Relaxed point defects in Sr2TaO3N (Immm)

Each is one defect in a periodic cell, named by the atoms that it adds and removes. Nearby atoms may have rearranged, and its site needn't be the most stable one. Unless it was free, the lattice is the bulk crystal's, which may come from another functional.

O in place of one Sr atom (N9O28Sr17Ta9, charge +2), loosely relaxed in r2SCAN:
63
Lattice="6.0065 6.0813 6.3313 -6.0065 6.0813 6.3313 6.0065 -6.0813 6.3313" pbc="T T T"
O -0.038 0.039 1.909
Sr 1.797 1.874 1.979
O 2.291 -2.198 4.325
O 2.185 2.24 4.328
Sr 4.026 -4.061 4.438
Sr 4.01 3.998 4.444
Sr 3.982 -0.038 4.517
Sr 0.021 4.097 4.504
O 0.132 0.015 4.804
N 1.791 -0.005 6.171
N 5.886 -4.02 6.271
Ta 2.006 2.041 6.285
N 5.877 4.042 6.264
Ta 2.025 6.058 6.349
Ta 6.022 -2.049 6.39
N 5.782 0.006 6.423
O 3.964 2.014 6.393
Ta 6.029 1.952 6.379
Ta -2.015 2.217 6.374
O -0.047 2.156 6.38
N 1.893 4.073 6.401
O 3.963 -2.032 6.455
Ta -2.041 6.061 6.452
O -0.087 6.057 6.537
N -2.135 4.04 6.62
Sr 0.046 -0.03 8.168
Sr 3.919 -0.039 8.223
Sr 0.115 4.058 8.219
Sr 4.044 4.062 8.221
O 1.962 -1.923 8.326
O 2.02 1.931 8.334
Sr 7.75 4.208 8.343
O 6.079 -2.1 8.405
O 6.066 2.153 8.394
O 2.099 6.095 8.376
O -2.198 6.182 8.422
O 0.142 0.043 10.58
O 7.752 -0.005 10.68
O 3.75 4.038 10.703
O 0.049 4.151 10.662
O 0.082 8.074 10.663
O 3.823 8.251 10.742
O 4.064 -0.076 10.756
Sr 6.019 1.904 10.83
Sr 1.928 1.986 10.789
Sr 1.907 6.058 10.788
Sr 1.95 10.128 10.782
N 5.096 6.087 11.656
O 9.962 -0.001 12.479
O 1.973 -0.018 12.639
Ta 3.995 3.845 12.644
O 5.959 3.911 12.636
Ta 8.012 3.985 12.613
N 3.892 2.014 12.747
N 7.875 1.997 12.707
O 2.013 4.264 12.721
O 2.023 7.854 12.717
Sr 6.078 2.004 14.541
O 4.032 4.423 14.545
Sr 10.066 1.951 14.57
Sr 1.954 6.04 14.599
O 4.012 7.594 14.555
Ta 6 6.028 18.927

O in place of one Sr atom (N9O28Sr17Ta9, charge -2), loosely relaxed in r2SCAN:
63
Lattice="6.0065 6.0813 6.3313 -6.0065 6.0813 6.3313 6.0065 -6.0813 6.3313" pbc="T T T"
O 2.306 -2.159 4.26
O 2.3 2.135 4.257
Sr 4.081 -3.969 4.446
Sr 4.079 3.953 4.449
Sr 4.073 -0.007 4.509
Sr -0.055 4.135 4.496
Ta 1.977 2.016 6.201
O 0.052 2.241 6.168
N 2.134 -0.01 6.297
Ta -1.992 2.031 6.277
N 2.185 4.061 6.332
O 4.059 -1.994 6.385
Ta 6.023 -2.046 6.415
O 4.055 1.975 6.372
Ta 6.018 2.036 6.418
N -2.031 4.028 6.421
O -3.996 6.069 6.354
Ta -2.012 6.094 6.413
O 0.019 6.072 6.504
Sr 0.137 -0.003 8.148
Sr 3.941 0.003 8.148
Sr 0.064 3.957 8.145
Sr 4 4.089 8.21
Sr -4.092 4.186 8.2
O 5.924 6.073 8.21
O -1.732 1.796 8.29
O 1.935 2.01 8.304
O 2.199 6.064 8.306
O 5.919 -2.114 8.416
O 5.886 2.077 8.416
O -2.107 6.052 8.415
O 0.264 -0.018 10.556
O 7.677 -0.014 10.61
O 0.06 4.089 10.613
O 0.059 8.06 10.616
O 4.116 -0.016 10.683
O 3.757 3.857 10.655
Sr 1.828 6.093 10.692
O 3.711 8.237 10.657
Sr 5.947 1.946 10.825
Sr 1.974 2.02 10.819
Sr 1.982 10.134 10.816
O 10.037 -0.012 12.298
O 4.854 6.066 12.305
N 0.001 2.024 12.538
O 6.067 3.814 12.504
Ta 7.987 4.072 12.535
N 3.418 6.059 12.531
N 0.002 10.119 12.544
Ta 8.026 0.001 12.606
Ta 4.026 4.068 12.605
N 8.197 1.993 12.663
N 0.119 6.071 12.67
N 3.973 2.021 12.762
O 1.999 3.905 12.927
O 1.992 8.236 12.954
Sr 1.897 1.891 14.532
Sr 10.002 1.984 14.544
Sr 6.073 2.126 14.478
Sr 2.005 6.077 14.53
O 7.953 4.041 14.632
O 4.288 4.236 14.622
Ta 5.97 6.077 18.913

O in place of one Sr atom (N9O28Sr17Ta9, charge -4), loosely relaxed in r2SCAN:
63
Lattice="6.0065 6.0813 6.3313 -6.0065 6.0813 6.3313 6.0065 -6.0813 6.3313" pbc="T T T"
O 0.485 -0.185 1.953
Sr 1.829 1.945 2.052
O -0.555 2.169 3.951
O 2.277 -2.279 4.434
Sr 3.992 -0.069 4.437
O 2.511 2.013 4.351
Sr 4.027 4.068 4.491
Ta -1.772 2.009 5.41
N -1.962 3.858 5.995
N 2.237 -0.049 6.31
N 5.84 -0.031 6.276
Ta 1.991 2.03 6.265
N 2.105 3.998 6.278
N 5.915 4.006 6.265
N 6.045 -4.075 6.446
Ta 1.974 -1.942 6.37
O 0.074 1.941 6.44
Ta 6.022 1.962 6.413
Ta 6.06 5.968 6.425
O 0.016 6.054 6.412
Ta 6.029 -2.051 6.462
Ta 1.99 6.106 6.499
O 4.055 6.061 6.649
O 4.026 2.043 6.677
O 4.038 -2.115 6.783
Sr -0.121 0.141 8.145
Sr -0.173 3.814 8.13
Sr 3.961 0.084 8.188
Sr 3.934 3.974 8.213
O -2.047 5.7 8.279
O 6.491 -1.853 8.359
O 1.948 1.937 8.408
O 6.163 1.987 8.433
O 1.893 5.707 8.433
O 2.915 8.011 10.308
O 4.303 0.136 10.618
O 3.967 3.636 10.616
O -0.193 8.069 10.632
Sr 6.19 -1.69 10.741
O -0.11 3.974 10.699
O 8.115 0.057 10.753
Sr 6.067 2.046 10.847
Sr 1.718 6.018 10.801
Sr 1.781 10.08 10.785
Sr 1.928 2.033 10.867
Sr 10.053 1.964 10.979
O 2.049 -0.115 12.359
N 3.985 6.106 12.38
O 6.01 3.947 12.533
O 2.024 4.094 12.493
Ta 4.024 4.198 12.507
Ta 3.995 0.048 12.628
O 1.942 8.045 12.693
N 3.919 1.933 12.878
N 8.076 1.961 12.935
Sr 5.962 2.183 14.525
Sr 2.265 6.261 14.486
Sr 2.227 9.881 14.502
Sr 10.098 1.935 14.6
O 4.084 4.246 14.589
O 7.633 4.209 14.707
O 4.028 8.038 14.955
O 5.891 6.101 16.999

O in place of one Sr atom (N9O28Sr17Ta9, charge +1, atomic moments summing to 0.8 μB), loosely relaxed in r2SCAN:
63
Lattice="6.0065 6.0813 6.3313 -6.0065 6.0813 6.3313 6.0065 -6.0813 6.3313" pbc="T T T"
O -0.026 0.035 1.88
Sr 1.803 1.875 1.975
O 2.313 -2.186 4.327
O 2.217 2.221 4.326
Sr 4.039 -4.065 4.431
O -2.175 2.317 4.372
Sr 4.028 4.002 4.439
Sr 3.983 -0.034 4.524
Sr 0.016 4.097 4.497
N 1.826 -0.006 6.241
N 5.911 -4.014 6.258
Ta 2.011 2.036 6.277
Ta -1.996 2.211 6.344
N 5.9 4.038 6.259
Ta 2.056 6.054 6.335
Ta 6.039 -2.055 6.385
N 5.794 0.008 6.434
Ta 6.046 1.947 6.376
O 3.981 2.019 6.408
O -0.032 2.194 6.389
N 1.916 4.078 6.395
O 3.983 -2.029 6.471
Ta -2.023 6.064 6.465
N -2.128 4.047 6.613
O -0.069 6.063 6.558
Sr 0.032 -0.029 8.113
Sr 3.906 -0.032 8.216
Sr 0.138 4.041 8.213
Sr 4.027 4.05 8.225
O 1.967 -1.954 8.34
O 2.031 1.957 8.342
Sr 7.779 4.212 8.338
O 6.114 -2.097 8.399
O 6.103 2.151 8.39
O -2.238 6.148 8.434
O 2.158 6.098 8.378
O 0.115 0.043 10.551
O 7.765 -0.003 10.67
O 3.742 3.847 10.671
O 0.037 4.172 10.656
O 0.067 8.052 10.656
O 4.085 -0.052 10.756
Sr 6.02 1.913 10.828
Sr 1.953 1.972 10.785
Sr 1.932 6.042 10.788
Sr 1.961 10.143 10.781
O 5.746 6.092 11.191
N 4.74 6.086 11.849
O 9.989 0.001 12.454
O 1.982 -0.015 12.608
Ta 4.011 3.854 12.629
O 5.97 3.867 12.648
Ta 8.025 3.98 12.61
N 7.906 1.997 12.708
O 2.024 4.281 12.697
O 2.037 7.849 12.675
N 3.891 2.01 12.805
Sr 6.112 2.024 14.535
Sr 10.067 1.958 14.576
O 4.025 4.417 14.554
Sr 1.974 6.049 14.581
O 4.009 7.639 14.562
Ta 6.015 6.018 18.904

O in place of one Ta atom (N9O28Sr18Ta8, charge -1), loosely relaxed in r2SCAN:
63
Lattice="6.0065 6.0813 6.3313 -6.0065 6.0813 6.3313 6.0065 -6.0813 6.3313" pbc="T T T"
Sr 1.671 1.622 1.786
O 1.963 -1.876 4.307
O 2.072 2.093 4.314
Sr 0.039 3.98 4.439
Sr 3.891 3.991 4.409
Sr -3.968 4.068 4.417
Sr 3.988 -0.034 4.497
O 4.024 -2.005 6.23
O 0.018 1.956 6.236
N -1.713 4.05 6.339
Ta 1.959 5.978 6.313
N 2.163 0.033 6.364
Ta 5.992 1.94 6.405
Ta 1.985 1.97 6.381
O 4.033 2.174 6.429
N 2.036 4.056 6.365
O -3.886 5.877 6.39
Ta -2.018 5.977 6.363
N 6.04 0.129 6.501
Sr 3.981 -0.201 8.179
Sr 0.036 4.031 8.232
Sr -3.946 4.068 8.242
Sr 4.107 4.285 8.243
O 5.894 -2.075 8.333
O 2.05 -2.015 8.315
O 6.038 2.461 8.336
O 1.804 2.058 8.373
O -1.963 6.083 8.397
O 1.966 6.139 8.364
O 5.83 6.121 8.659
O 7.819 -0.074 10.583
O 4.019 0.011 10.618
O 0.027 4.377 10.641
O 3.822 8.225 10.629
O 3.965 4.1 10.666
O -0.043 8.329 10.731
Sr 1.891 1.668 10.832
Sr 5.96 1.986 10.812
Sr 2.037 6.046 10.809
Sr 10.137 1.829 10.865
Sr 6.013 5.992 10.933
O -0.194 11.548 12.252
N 0.088 2.116 12.492
O 9.863 0.124 12.563
N 8.075 2.05 12.57
Ta -0.005 3.935 12.623
Ta 8.015 3.949 12.629
N 4.029 6.145 12.638
Ta 3.971 8.096 12.631
N -0.006 10.431 12.577
O 6.025 0.142 12.703
N 4.038 2.026 12.678
Ta 3.921 3.941 12.669
O 6.016 4.042 12.672
O 1.999 4.176 12.707
O 1.97 8.322 12.693
Sr 10.148 1.813 14.442
Sr 5.983 6.014 14.372
Sr 6.004 2.001 14.509
Sr 2.102 6.027 14.51
O 4.022 4.182 14.671
O 3.935 8.165 14.697
O 6.11 5.908 16.661

O in place of one Ta atom (N9O28Sr18Ta8, charge -3, atomic moments summing to 1.5 μB), loosely relaxed in r2SCAN:
63
Lattice="6.0065 6.0813 6.3313 -6.0065 6.0813 6.3313 6.0065 -6.0813 6.3313" pbc="T T T"
Sr 1.808 -1.655 1.924
O 0.482 0.42 2.568
O 2.41 2.226 4.255
Sr -0.025 4.116 4.408
Sr 4.193 4.214 4.421
Sr 3.995 -0.005 4.465
O 0.021 2.005 5.989
Ta 2.003 2.014 6.125
N 2.036 0.068 6.234
O 4.017 -1.894 6.256
N -1.793 4.071 6.293
O -3.905 5.997 6.299
Ta -2.028 6.025 6.318
Ta 2.021 5.998 6.295
N 6.037 0.119 6.446
Ta 6 1.944 6.424
O 4.037 2.136 6.421
N 1.887 4.058 6.38
O 0.02 6.189 6.5
O 5.491 4.922 7.227
Sr 0.027 0.066 8
Sr 4.442 7.51 8.041
Sr 3.893 -0.027 8.143
Sr -0.038 4.01 8.148
O 6.129 -2.014 8.288
O 2.133 -1.821 8.342
O 1.909 1.988 8.348
O -1.765 2.073 8.323
O 5.95 2.309 8.381
Sr 3.63 3.769 8.364
O 2.293 5.981 8.361
O -2.025 6.109 8.378
O 4.122 0.026 10.601
O 7.658 0.06 10.577
O -0.029 4.392 10.582
O 3.741 8.142 10.609
O 8.006 3.96 10.668
O 4.144 4.156 10.659
O 0.069 8.25 10.711
Sr 1.635 1.496 10.842
Sr 6.007 2.005 10.838
Sr 9.977 2.022 10.792
Sr 2.025 6.119 10.78
Sr 1.921 10.181 10.764
Sr 5.971 5.926 10.996
O 9.834 0.098 12.186
N -0.062 2.143 12.47
O 1.998 4.13 12.523
Ta -0.011 3.967 12.59
Ta 3.935 3.987 12.64
Ta 3.947 8.126 12.602
N -0.018 10.334 12.621
N 4.073 2.054 12.653
Ta 8.048 3.95 12.727
N 3.984 6.144 12.671
N 7.998 2.049 12.823
O 6.018 4.061 12.786
O 1.983 8.3 12.824
Sr 1.992 1.995 14.471
Sr 5.961 2.021 14.482
Sr 2.021 5.99 14.502
O 3.837 4.113 14.656
O 6.149 5.744 16.563

O in place of one Ta atom (N9O28Sr18Ta8, charge -5), loosely relaxed in r2SCAN:
63
Lattice="6.0065 6.0813 6.3313 -6.0065 6.0813 6.3313 6.0065 -6.0813 6.3313" pbc="T T T"
Sr 1.634 1.686 1.774
O 1.983 -1.778 4.336
O -1.798 2.028 4.372
O 1.834 1.987 4.37
Sr 3.678 3.731 4.391
Sr 4.043 -0.036 4.525
Sr -0.066 4.006 4.538
Sr 0.005 0.066 4.679
O 3.956 1.9 6.16
Ta 5.959 2.093 6.288
Ta 2.035 6.006 6.303
N 5.965 -3.894 6.408
Ta 5.987 -2.036 6.36
O 3.986 -1.881 6.359
Ta -2.057 2.115 6.445
N 1.826 4.042 6.354
N -1.853 4.051 6.374
O -3.928 5.978 6.411
Ta -2.044 6.129 6.393
N 1.897 0.012 6.527
N 6.041 0.111 6.45
Ta 1.999 1.974 6.524
O 3.878 6.098 6.597
O -0.019 1.983 6.717
Sr 3.989 -0.003 8.187
Sr 0.001 4.145 8.222
Sr 4.196 4.272 8.17
O 5.996 2.34 8.332
O 5.975 -1.918 8.434
O 2.565 2.263 8.357
O -1.931 6.031 8.417
O 1.845 6.14 8.408
O 6.044 5.973 8.721
O 0.649 0.745 9.907
O -0.031 7.864 10.539
O 8.131 -0.149 10.618
O 4.048 0.017 10.636
O 4.001 3.998 10.655
O 0.078 4.268 10.668
Sr 1.872 -1.648 10.796
Sr 2.108 2.146 10.821
Sr 5.915 2.066 10.862
Sr 1.896 6.169 10.852
N -0.254 10.042 12.199
N 7.925 2.034 12.542
O 6.004 0.061 12.637
O 5.984 4.016 12.632
Ta 8.052 3.966 12.618
N 3.961 6.083 12.635
O 1.984 8.237 12.576
N 4.032 2.025 12.711
O 1.995 4.105 12.715
Ta 3.946 4.097 12.683
Sr 5.918 5.878 14.393
Sr 10.125 1.87 14.499
Sr 6.072 1.99 14.475
Sr 1.981 6.114 14.519
Sr 1.794 10.314 14.526
O 8.015 3.929 14.684
O 4.008 4.106 14.695
O 3.745 8.008 14.741
Sr 4.627 7.335 17.268
O 5.635 4.951 17.563

O in place of one Ta atom (N9O28Sr18Ta8, charge -2, atomic moments summing to 0.7 μB), loosely relaxed in r2SCAN:
63
Lattice="6.0065 6.0813 6.3313 -6.0065 6.0813 6.3313 6.0065 -6.0813 6.3313" pbc="T T T"
O 0.524 -0.068 2.47
O 1.956 2.225 4.234
Sr 0.014 4.065 4.396
Sr -4.116 4.221 4.406
Sr 4.159 -4.202 4.493
Sr 3.961 -0.228 4.453
N 2.115 0.06 6.202
Ta 1.985 1.995 6.174
O 0.017 1.98 6.3
O 4.033 2.25 6.251
N -1.77 4.065 6.252
O -3.895 5.982 6.275
Ta -2.022 6.005 6.268
Ta 1.975 6.003 6.29
Ta 5.993 -2.135 6.372
O 4.022 -1.978 6.412
N 1.921 4.074 6.369
N 6.064 -3.954 6.492
O 5.596 5.149 7.132
Sr 0.054 -0.006 8.021
Sr 3.923 -0.017 8.141
Sr 4.202 7.66 8.077
Sr -0.008 4.009 8.151
Sr -3.953 4.112 8.245
O 6.066 -1.661 8.323
O 2.041 2.001 8.343
O -2.089 2.16 8.319
O 5.999 2.207 8.253
Sr 3.699 3.862 8.29
O 1.992 -1.742 8.35
O 2.095 5.939 8.42
O -1.97 6.064 8.365
O 4.099 0.065 10.584
O 7.8 0.108 10.596
O -0.1 3.997 10.635
O 4.01 8.075 10.573
O 0.016 8.545 10.638
O 8.136 3.881 10.697
O 4.052 4.183 10.651
Sr 10.14 -1.81 10.761
Sr 5.988 2.009 10.802
Sr 2.099 6.04 10.807
Sr 1.664 1.674 10.876
Sr 5.946 6.009 10.985
O 9.85 0.073 12.41
N -0.006 6.225 12.452
O 1.994 4.176 12.593
Ta -0.029 8.04 12.584
Ta 3.954 8.115 12.615
O 1.974 8.296 12.581
O 6.015 0.149 12.728
N 4.04 2.055 12.652
Ta 8.033 3.915 12.709
Ta 3.927 3.978 12.664
O 6.026 4.056 12.657
N 4.011 6.148 12.698
N 0.134 10.459 12.711
N 8.038 2.039 12.954
Sr 1.97 1.762 14.464
Sr 5.935 2.011 14.498
Sr 2.004 6.09 14.493
O 3.947 4.104 14.663
O 5.962 6.057 16.638

O in place of one Ta atom (N9O28Sr18Ta8, charge -4, atomic moments summing to 0.8 μB), loosely relaxed in r2SCAN:
63
Lattice="6.0065 6.0813 6.3313 -6.0065 6.0813 6.3313 6.0065 -6.0813 6.3313" pbc="T T T"
Sr 1.661 1.687 1.792
O 2.001 -1.792 4.312
O -1.84 2.042 4.382
O 1.839 2.015 4.355
Sr 3.638 3.802 4.404
Sr 3.96 -0.049 4.517
Sr -0.07 4.007 4.541
Sr 0.009 0.068 4.66
O 3.978 1.947 6.122
O 3.993 -1.901 6.334
Ta 2.028 5.999 6.314
N 5.985 -3.918 6.364
Ta 5.984 -2.089 6.358
N -1.879 4.049 6.399
N 1.844 4.043 6.368
O -3.922 6.009 6.374
Ta -2.043 6.138 6.396
N 1.929 0.019 6.483
N 6.036 0.124 6.505
Ta 2.01 1.969 6.519
Ta -2.055 2.107 6.462
O 3.883 6.1 6.512
O -0.007 1.99 6.709
Sr 3.943 -0.061 8.205
Sr -0.008 4.147 8.231
Sr 4.166 4.258 8.161
O 5.994 2.399 8.29
O 5.946 -1.96 8.415
O 2.556 2.21 8.358
O -1.94 6.08 8.423
O 1.885 6.164 8.404
O 6.007 6.006 8.697
O 0.52 0.74 9.953
O 8.078 -0.149 10.607
O 4.065 -0.012 10.637
O 0.031 8.031 10.611
O 3.939 4.036 10.655
O 0.067 4.321 10.683
Sr 1.962 -1.754 10.813
Sr 5.917 2.048 10.83
Sr 2.082 2.074 10.826
Sr 1.978 6.134 10.846
N -0.173 10.174 12.383
N 7.926 2.03 12.517
Ta 8.05 3.943 12.597
O 5.992 4.015 12.601
Ta -0.037 8.065 12.617
O 1.99 8.181 12.599
O 6.002 0.048 12.658
N 4.049 2.033 12.693
O 1.989 4.109 12.736
Ta 3.947 4.089 12.673
N 3.989 6.079 12.652
Sr 5.95 5.873 14.382
Sr 10.147 1.823 14.51
Sr 6.064 2.008 14.486
Sr 2.022 6.088 14.517
Sr 1.781 10.32 14.495
O 8.017 3.945 14.665
O 4.039 4.089 14.703
O 3.733 8.032 14.758
Sr 4.493 7.476 17.213
O 5.712 4.837 17.618

N in place of one O atom (N10O26Sr18Ta9, charge -1), loosely relaxed in r2SCAN:
63
Lattice="6.0065 6.0813 6.3313 -6.0065 6.0813 6.3313 6.0065 -6.0813 6.3313" pbc="T T T"
O 2.075 2.03 4.284
Sr 4.012 -4.054 4.502
Sr 4.005 0.037 4.5
Sr 4.009 4.011 4.501
Sr -0.008 4.077 4.479
O 4.018 -2.033 6.338
Ta 5.981 -2.026 6.333
N 2.144 -0.01 6.335
Ta -1.943 2.034 6.329
N 0.002 2.029 6.327
Ta 1.93 2.022 6.332
O 4.052 2.028 6.336
Ta 5.997 2.027 6.334
N -2.08 4.066 6.335
N 2.143 4.074 6.329
Ta -2.016 6.08 6.331
Ta 1.98 6.069 6.334
Ta 5.981 6.083 6.334
Sr 4.013 -4.057 8.162
Sr 4.007 0.039 8.165
Sr 4.004 4.011 8.163
Sr -0.013 4.074 8.187
O 5.961 -2.049 8.369
O 2.066 2.039 8.38
O 5.977 2.029 8.378
O -1.943 6.078 8.368
O 1.913 6.09 8.365
O 5.962 6.103 8.369
O 4.063 -0.005 10.628
O 7.921 0.013 10.632
O -0.051 4.032 10.629
O 4.061 4.051 10.627
O 7.924 4.061 10.632
O -0.034 8.11 10.619
O 3.928 8.103 10.611
Sr 1.994 2.03 10.843
Sr 5.996 2.025 10.812
Sr 2.001 6.126 10.844
Sr 5.999 6.06 10.812
Sr 2.003 10.098 10.844
O 2.004 0.015 12.661
O 6.006 0.002 12.662
O 10.025 0.011 12.666
N 0.088 2.027 12.663
N 3.955 2.026 12.667
N 8.135 2.033 12.664
O 2.004 4.038 12.66
Ta 3.989 4.069 12.661
O 6.005 4.05 12.66
Ta 7.985 4.057 12.665
N 0.089 6.073 12.664
N 3.927 6.067 12.666
O 1.987 8.107 12.664
N 0.09 10.144 12.664
Sr 1.999 2.032 14.483
Sr 5.991 2.026 14.516
Sr 2.008 6.124 14.483
Sr 5.991 6.061 14.515
Sr 2.009 10.098 14.483
O 4.065 4.051 14.699
O 7.919 4.058 14.696
O 3.935 8.104 14.716
O 5.957 6.101 16.959

N in place of one Sr atom (N10O27Sr17Ta9, charge +1), loosely relaxed in r2SCAN:
63
Lattice="6.0065 6.0813 6.3313 -6.0065 6.0813 6.3313 6.0065 -6.0813 6.3313" pbc="T T T"
Sr 1.759 1.874 1.966
O 2.283 -2.135 4.328
Sr 4.003 -4.003 4.435
O 2.101 2.216 4.357
Sr 4.014 -0.048 4.537
O -2.095 2.404 4.454
Sr 3.993 3.934 4.464
Sr -0.001 4.05 4.503
Ta 1.948 1.947 6.307
Ta 1.96 6.03 6.301
Ta 5.95 -2.076 6.412
N 2.138 -0.006 6.375
O 4.02 2.029 6.389
Ta 5.954 1.978 6.387
O -0.02 2.149 6.411
Ta -2.037 2.254 6.427
N 2.145 4.088 6.4
O -4.009 6.058 6.437
O 4.019 -2.063 6.46
N 6.027 -0.009 6.467
Ta -2.081 6.042 6.525
O -0.052 6.038 6.528
N -2.111 4.045 6.845
Sr 0.067 -0.066 8.164
Sr 3.941 -0.063 8.223
Sr 0.225 4.051 8.25
Sr 3.977 4.052 8.239
O 5.768 6.097 8.183
Sr 7.647 4.231 8.348
O 5.995 -2.153 8.425
O 1.982 2.057 8.369
O 5.999 2.164 8.422
O 2.056 6.12 8.389
O -2.099 6.336 8.467
O 0.228 0.017 10.557
O 7.634 -0.01 10.651
O 3.705 3.982 10.708
O -0.028 4.153 10.675
O -0.009 8.023 10.674
O 4.028 -0.118 10.813
Sr 5.97 1.88 10.835
Sr 1.957 1.951 10.812
Sr 1.851 6.019 10.845
N 5.98 6.074 10.751
Sr 1.947 10.162 10.806
N 5.029 6.178 11.333
O 9.988 0 12.292
N 0.125 2.032 12.588
O 5.977 3.942 12.575
Ta 7.946 3.997 12.605
N 0.112 10.121 12.59
N 3.94 2.002 12.732
N 8.125 2.006 12.688
Ta 3.967 3.822 12.651
O 2.062 7.896 12.702
O 2.039 4.203 12.786
Sr 6.105 1.984 14.566
Sr 9.98 1.986 14.595
O 4.1 4.363 14.571
Sr 1.956 6.037 14.576
O 4.045 7.509 14.559
O 7.897 4.034 14.678
Ta 5.903 6.044 18.881

N in place of one Sr atom (N10O27Sr17Ta9, charge +3), loosely relaxed in r2SCAN:
63
Lattice="6.0065 6.0813 6.3313 -6.0065 6.0813 6.3313 6.0065 -6.0813 6.3313" pbc="T T T"
O 0.062 0.027 1.964
O 2.347 -2.17 4.324
Sr 4.073 -4.102 4.43
O 2.133 2.34 4.384
O -2.142 2.365 4.378
Sr 4.075 4.028 4.442
Sr 4.039 -0.047 4.507
Sr 0.018 4.09 4.47
N 0.021 0.018 5.473
N 1.199 0.015 5.601
N 5.88 -4.027 6.291
Ta -2 2.25 6.343
N 5.897 4.033 6.296
O 3.991 6.063 6.326
Ta 6.04 -2.045 6.382
N 5.862 -0.004 6.37
O 3.949 1.889 6.378
Ta 2.015 2.239 6.354
O -0.016 2.346 6.416
O -0.023 6.045 6.437
Ta -2.037 6.058 6.4
Ta 2.065 6.055 6.412
O 3.952 -1.913 6.451
N -2.172 4.07 6.654
N 2.098 4.068 6.651
O 1.884 -1.743 8.196
Sr 4 -0.053 8.229
O 1.972 1.54 8.225
Sr -0.006 4.182 8.244
Sr 7.877 -4.157 8.316
Sr 4.158 -4.147 8.278
Sr 4.213 4.117 8.279
Sr 7.808 4.161 8.334
O 6.082 -2.083 8.393
O 6.08 2.108 8.388
O -2.016 6.212 8.409
O 1.951 6.21 8.407
O 0.01 0.021 10.614
O 3.654 3.898 10.642
O 4.125 -0.105 10.729
O 7.895 -0.095 10.74
Sr 1.911 1.985 10.727
O 0.059 4.11 10.654
O 0.045 8.109 10.653
Sr 1.94 10.133 10.733
Sr 6.026 1.808 10.803
Sr 1.96 6.029 10.801
N 4.849 6.102 11.869
O 5.993 3.718 12.522
O 1.993 -0.011 12.589
Ta 4.012 3.812 12.576
Ta 8.018 3.821 12.594
Ta 0.026 12.119 12.643
N 3.868 1.981 12.709
N 8.082 1.981 12.716
O 2.03 4.236 12.728
O 2.045 7.872 12.665
Ta 0.047 8.027 12.688
Sr 6.011 1.964 14.549
O 4.077 4.341 14.508
O 4.003 7.62 14.539
Sr 2.008 6.023 14.58
Sr 5.992 6.047 14.565

N in place of one Sr atom (N10O27Sr17Ta9, charge -1), loosely relaxed in r2SCAN:
63
Lattice="6.0065 6.0813 6.3313 -6.0065 6.0813 6.3313 6.0065 -6.0813 6.3313" pbc="T T T"
O 2.274 -2.158 4.241
O 2.238 2.191 4.248
Sr 4.099 -3.934 4.418
Sr 4.095 3.934 4.421
Sr 4.089 -0.014 4.507
Sr -0.015 4.126 4.476
Ta 1.997 2.006 6.196
O 0.078 2.285 6.231
O 4.071 -1.961 6.322
N 2.12 -0.001 6.292
O 4.072 1.958 6.302
Ta -1.969 2.149 6.304
N 2.235 4.086 6.322
Ta 6.035 -2.05 6.424
Ta 6.036 2.036 6.413
O -3.984 6.078 6.383
Ta -2.001 6.08 6.416
O 0.038 6.079 6.45
N -1.986 4.068 6.479
Sr 3.954 -0.004 8.142
Sr 0.179 4.031 8.133
Sr 0.172 -0.002 8.151
Sr 4.014 4.072 8.212
Sr -4.149 4.211 8.204
O 5.881 6.084 8.176
O 1.991 2.046 8.298
O 2.112 6.091 8.29
O 5.842 -2.133 8.407
O 5.842 2.13 8.403
O -2.073 6.109 8.411
O 0.348 0.003 10.528
O 7.657 -0.008 10.569
O 0.09 4.131 10.602
O 0.106 8.032 10.605
O 4.086 -0.02 10.695
O 3.699 3.932 10.681
Sr 1.794 6.069 10.682
O 3.736 8.258 10.691
Sr 5.985 1.923 10.804
Sr 1.982 2.008 10.796
Sr 1.978 10.149 10.793
O 10.052 0.002 12.2
N 4.733 6.079 12.257
N 3.523 6.083 12.425
N 0.017 2.033 12.506
O 6.082 3.789 12.528
Ta 8.002 4.057 12.52
N 0.015 10.129 12.508
Ta 8.054 -0.006 12.554
N 8.238 1.999 12.639
Ta 4.035 3.933 12.62
N 0.175 6.08 12.69
N 4.02 2.012 12.767
O 2.006 3.897 12.984
O 2.006 8.266 12.98
Sr 1.866 1.865 14.536
Sr 6.174 2.049 14.467
Sr 10.016 1.998 14.544
Sr 2.077 6.079 14.524
O 7.979 4.034 14.622
O 4.223 4.388 14.577
O 4.209 7.746 14.587
Ta 5.969 6.075 18.874

N in place of one Sr atom (N10O27Sr17Ta9, charge -3), loosely relaxed in r2SCAN:
63
Lattice="6.0065 6.0813 6.3313 -6.0065 6.0813 6.3313 6.0065 -6.0813 6.3313" pbc="T T T"
O 0.126 -0.001 1.914
O 2.378 -2.126 4.286
O 2.299 2.21 4.294
Sr 4.073 -4.004 4.486
Sr 4.078 -0.005 4.49
Sr 0.012 4.105 4.528
Sr 4.016 4.096 4.464
O 0.001 2.039 6.145
Ta 1.925 -1.927 6.203
Ta -1.994 2.024 6.23
Ta 1.995 2.02 6.247
N 2.28 0.063 6.311
Ta 6.005 -2.024 6.433
N 6.002 0.038 6.407
Ta 6 2.074 6.399
N -2.049 4.078 6.37
N 2.051 4.078 6.404
O 4.023 6.046 6.367
O -0.004 6.14 6.405
O 4.026 -2.008 6.494
O 4.032 2.125 6.523
Sr 3.946 0.001 8.134
Sr -0.017 0.083 8.123
Sr 4.019 -4.066 8.181
Sr -0.013 3.995 8.158
Sr -3.993 4.133 8.196
Sr 4.003 4.122 8.201
O -1.853 2.021 8.326
O 1.821 2 8.337
O 5.99 -2.122 8.445
O 6.033 2.22 8.403
O -2.081 6.109 8.365
O 1.987 6.127 8.399
O 4.202 -0.023 10.593
O 7.893 -0.04 10.622
O 3.606 3.968 10.618
O -0.008 4.146 10.649
O -0.022 8.026 10.647
O 3.704 8.259 10.607
Sr 6.037 1.767 10.719
Sr 1.92 2.1 10.822
Sr 1.911 6.08 10.833
Sr 1.971 10.123 10.795
N 6.002 4.78 12.22
O 1.988 -0.044 12.473
O 6.003 3.289 12.486
Ta 4.073 4.154 12.539
N -0.009 10.155 12.482
Ta 3.984 0.062 12.65
N 0.002 2.053 12.577
Ta 8.018 0.059 12.706
N 3.791 2.005 12.673
N 8.208 2.005 12.674
N 3.729 6.147 12.659
O 1.975 4.084 12.836
O 1.968 8.208 12.793
Sr 1.973 1.985 14.531
Sr 5.983 2.022 14.547
Sr 2.057 6.111 14.467
O 4.224 4.105 14.604
O 7.804 4.111 14.607
O 5.899 6.147 16.889
Ta 6.009 6.074 18.965
